Relaxed structures: P63/mcm Ti5Si3(10-10) on Pnma Ni2Si(001)

1 cell of Ti5Si3(10-10) on 2 of Ni2Si(001), with [0001] along [100]; the film is strained by −0.6% and −3.7% in the plane and +1.1% along its normal. The learned potential PET-MAD placed the film on the substrate, for up to three pairs of terminations. DFT then relaxed up to 6 Å on each side of the interface, with the rest of the substrate held and the rest of the film rigid, and the same atoms of each slab alone.

The interface (32 Ni, 28 Si and 20 Ti atoms), relaxed in r2SCAN+rVV10:
80
Lattice="0 4.9128 0 -7.396 0 0 0 0 40.32" pbc="T T F"
Ni -6.473 4.707 7.245
Ni -2.775 4.707 7.245
Si -4.623 0.964 7.729
Si -0.926 0.964 7.729
Ni -4.625 3.278 8.108
Ni -0.927 3.278 8.108
Ni -6.473 1.688 8.902
Ni -2.775 1.688 8.902
Si -6.472 3.917 9.328
Si -2.774 3.917 9.328
Ni -4.625 0.258 10.017
Ni -0.927 0.258 10.017
Ni -4.624 2.707 10.569
Ni -0.926 2.707 10.569
Si -6.472 1.476 11.207
Si -2.774 1.476 11.207
Ni -6.473 4.104 11.601
Ni -2.775 4.104 11.601
Ni -4.622 0.84 12.434
Ni -0.924 0.84 12.434
Si -4.622 3.483 12.814
Si -0.924 3.483 12.814
Ni -6.471 2.246 13.461
Ni -2.773 2.246 13.461
Ni -6.471 4.702 14.068
Ni -2.773 4.702 14.068
Si -4.622 1.026 14.715
Si -0.924 1.026 14.715
Ni -4.631 3.297 15.097
Ni -0.918 3.305 15.091
Ni -6.476 1.619 15.948
Ni -2.77 1.631 15.899
Si -2.78 3.88 16.328
Si -6.469 3.865 16.358
Ni -4.631 0.217 16.925
Ni -0.915 0.208 16.951
Ni -4.619 2.68 17.611
Ni -0.945 2.668 17.563
Si -2.763 1.337 18.11
Si -6.498 1.433 18.24
Ni -2.763 4.093 18.607
Ni -6.5 4.062 18.669
Ni -4.645 0.785 19.384
Ni -0.902 0.785 19.501
Si -0.943 3.37 19.844
Si -4.656 3.547 19.911
Ni -2.878 2.178 20.169
Ni -6.356 2.083 20.522
Ti -6.754 4.405 21.671
Ti -1.227 1.858 21.917
Ti -4.017 0.616 22.012
Ti -4.017 3.053 22.334
Si -1.77 4.338 22.683
Si -6.221 1.854 22.799
Si -5.469 4.368 24.009
Si -2.602 1.798 24.089
Ti -0.324 0.638 24.477
Ti -0.342 3.095 24.461
Ti -4.924 1.888 25.072
Ti -3.119 4.285 25.053
Si -6.945 1.882 26.627
Ti -2.232 1.855 26.629
Ti -5.822 4.337 26.599
Si -1.112 4.313 26.626
Ti -4.956 1.866 28.253
Ti -3.103 4.33 28.252
Ti -0.333 0.641 28.769
Ti -0.331 3.098 28.766
Si -2.579 1.873 29.184
Si -5.482 4.324 29.181
Si -6.294 1.869 30.546
Si -1.77 4.322 30.548
Ti -4.032 0.64 30.97
Ti -4.033 3.097 30.972
Ti -1.278 1.867 31.536
Ti -6.781 4.324 31.534
Ti -5.94 1.868 33
Ti -2.128 4.326 33
Si -3.278 1.869 33.151
Si -4.783 4.327 33.153

The strained slab of P63/mcm Ti5Si3(10-10) alone (12 Si and 20 Ti atoms), relaxed in r2SCAN+rVV10:
32
Lattice="0 4.9128 0 -7.396 0 0 0 0 25.6" pbc="T T F"
Ti -1.356 1.867 7.148
Ti -6.761 4.328 7.147
Ti -4.058 0.641 7.542
Ti -4.058 3.097 7.536
Si -6.306 1.871 7.942
Si -1.81 4.323 7.941
Si -2.633 1.871 9.37
Si -5.484 4.324 9.37
Ti -0.36 0.641 9.721
Ti -0.36 3.097 9.724
Ti -4.986 1.868 10.31
Ti -3.131 4.327 10.309
Si -6.979 1.867 11.898
Ti -2.249 1.871 11.898
Ti -5.869 4.324 11.897
Si -1.138 4.328 11.898
Ti -4.985 1.866 13.526
Ti -3.132 4.329 13.525
Ti -0.362 0.641 14.042
Ti -0.36 3.098 14.039
Si -2.608 1.873 14.457
Si -5.511 4.324 14.454
Si -6.323 1.869 15.82
Si -1.799 4.322 15.821
Ti -4.06 0.64 16.243
Ti -4.062 3.097 16.245
Ti -1.307 1.867 16.81
Ti -6.81 4.324 16.808
Ti -5.969 1.868 18.273
Ti -2.157 4.326 18.273
Si -3.307 1.869 18.424
Si -4.812 4.326 18.427

The interface (32 Ni, 28 Si and 20 Ti atoms), relaxed in r2SCAN+rVV10:
80
Lattice="0 4.9128 0 -7.396 0 0 0 0 40.32" pbc="T T F"
Ni -6.471 1.605 7.343
Ni -2.773 1.605 7.343
Si -6.471 3.96 7.552
Si -2.773 3.96 7.552
Ni -4.624 0.251 8.282
Ni -0.926 0.251 8.282
Ni -4.623 2.745 8.646
Ni -0.925 2.745 8.646
Si -6.47 1.534 9.511
Si -2.772 1.534 9.511
Ni -6.472 4.099 9.852
Ni -2.774 4.099 9.852
Ni -4.621 0.856 10.684
Ni -0.923 0.856 10.684
Si -4.621 3.449 11.014
Si -0.923 3.449 11.014
Ni -6.471 2.253 11.736
Ni -2.773 2.253 11.736
Ni -6.471 4.702 12.299
Ni -2.773 4.702 12.299
Si -4.622 1.026 12.945
Si -0.924 1.026 12.945
Ni -4.622 3.296 13.325
Ni -0.924 3.296 13.325
Ni -6.471 1.616 14.162
Ni -2.773 1.616 14.162
Si -6.471 3.886 14.542
Si -2.773 3.886 14.542
Ni -4.615 0.223 15.208
Ni -0.926 0.205 15.156
Ni -4.621 2.67 15.782
Ni -0.919 2.658 15.816
Si -2.791 1.372 16.434
Si -6.44 1.507 16.487
Ni -2.749 4.048 16.821
Ni -6.475 4.127 16.79
Ni -0.861 0.79 17.584
Ni -4.668 0.909 17.778
Si -4.679 3.439 17.958
Si -0.819 3.429 18.113
Ni -2.623 2.197 18.56
Ni -6.486 2.048 19.173
Ni -2.895 4.681 19.214
Ni -6.479 4.519 19.312
Si -1.128 0.928 19.799
Ni -4.256 2.969 20.074
Si -4.763 0.714 20.319
Ni -0.984 3.243 20.439
Ti -5.772 3.218 21.69
Ti -7.306 0.728 21.826
Ti -2.811 1.907 21.869
Ti -2.841 4.369 21.966
Si -4.986 0.709 22.748
Si -0.666 3.179 22.706
Si -1.433 0.707 23.918
Si -4.266 3.144 23.873
Ti -6.54 1.935 24.367
Ti -6.536 4.393 24.368
Ti -1.956 3.165 24.946
Ti -3.729 0.692 24.977
Si -5.761 0.702 26.517
Ti -1.052 0.708 26.501
Si -7.33 3.164 26.513
Ti -4.638 3.155 26.485
Ti -3.777 0.701 28.138
Ti -1.924 3.165 28.138
Ti -6.549 1.933 28.652
Ti -6.55 4.389 28.654
Si -1.4 0.708 29.07
Si -4.304 3.159 29.067
Si -5.115 0.704 30.432
Si -0.592 3.157 30.434
Ti -2.854 1.932 30.857
Ti -2.853 4.388 30.856
Ti -0.099 0.702 31.422
Ti -5.602 3.159 31.42
Ti -4.761 0.703 32.886
Ti -0.95 3.161 32.886
Si -2.1 0.704 33.037
Si -3.604 3.162 33.039

The interface (32 Ni, 28 Si and 20 Ti atoms), relaxed in r2SCAN+rVV10:
80
Lattice="0 4.9128 0 -7.396 0 0 0 0 40.32" pbc="T T F"
Ni -4.622 0.114 7.331
Ni -0.924 0.114 7.331
Ni -4.623 2.608 7.79
Ni -0.925 2.608 7.79
Si -6.472 1.34 8.105
Si -2.774 1.34 8.105
Ni -6.471 4.005 8.65
Ni -2.774 4.005 8.65
Ni -4.623 0.775 9.584
Ni -0.925 0.775 9.584
Si -4.622 3.423 9.896
Si -0.923 3.423 9.896
Ni -6.471 2.183 10.547
Ni -2.773 2.183 10.547
Ni -6.473 4.636 11.135
Ni -2.775 4.636 11.135
Si -4.622 0.968 11.813
Si -0.924 0.968 11.813
Ni -4.623 3.257 12.177
Ni -0.925 3.257 12.177
Ni -6.471 1.616 13.007
Ni -2.773 1.616 13.007
Si -6.471 3.886 13.387
Si -2.773 3.886 13.387
Ni -4.622 0.21 14.034
Ni -0.924 0.21 14.034
Ni -4.622 2.667 14.641
Ni -0.924 2.667 14.641
Si -2.776 1.412 15.29
Si -6.481 1.467 15.33
Ni -6.463 4.095 15.643
Ni -2.776 4.076 15.633
Ni -4.647 0.891 16.541
Ni -0.918 0.88 16.567
Si -0.915 3.476 16.83
Si -4.631 3.5 16.893
Ni -2.8 2.28 17.467
Ni -6.5 2.26 17.694
Ni -6.421 4.708 18.047
Ni -2.817 4.753 18.008
Si -4.583 0.834 18.915
Si -0.7 1.008 18.941
Ni -1.176 3.389 19.08
Ni -4.577 3.102 19.221
Ni -2.592 1.564 19.803
Si -6.663 3.644 19.974
Ni -6.238 1.302 20.375
Si -2.911 4.035 20.404
Ti -0.823 0.164 21.805
Ti -3.68 1.411 21.794
Ti -0.85 2.629 21.936
Ti -5.286 3.889 21.875
Si -6.043 1.409 22.662
Si -2.947 3.886 22.786
Si -2.222 1.382 23.908
Si -6.826 3.865 23.92
Ti -4.526 0.182 24.381
Ti -4.522 2.635 24.376
Ti -7.314 1.413 24.941
Ti -1.702 3.844 25.024
Si -5.319 1.412 26.528
Ti -2.625 1.401 26.505
Ti -6.434 3.869 26.508
Si -3.752 3.861 26.533
Ti -7.309 1.41 28.152
Ti -1.766 3.86 28.152
Ti -4.537 0.179 28.666
Ti -4.539 2.635 28.669
Si -2.292 1.405 29.081
Si -6.785 3.867 29.084
Si -5.976 1.403 30.448
Si -3.104 3.863 30.447
Ti -0.843 0.178 30.872
Ti -0.842 2.634 30.87
Ti -3.591 1.405 31.434
Ti -5.484 3.861 31.436
Ti -6.334 1.407 32.9
Ti -2.75 3.862 32.9
Si -1.593 1.407 33.053
Si -0.088 3.863 33.051
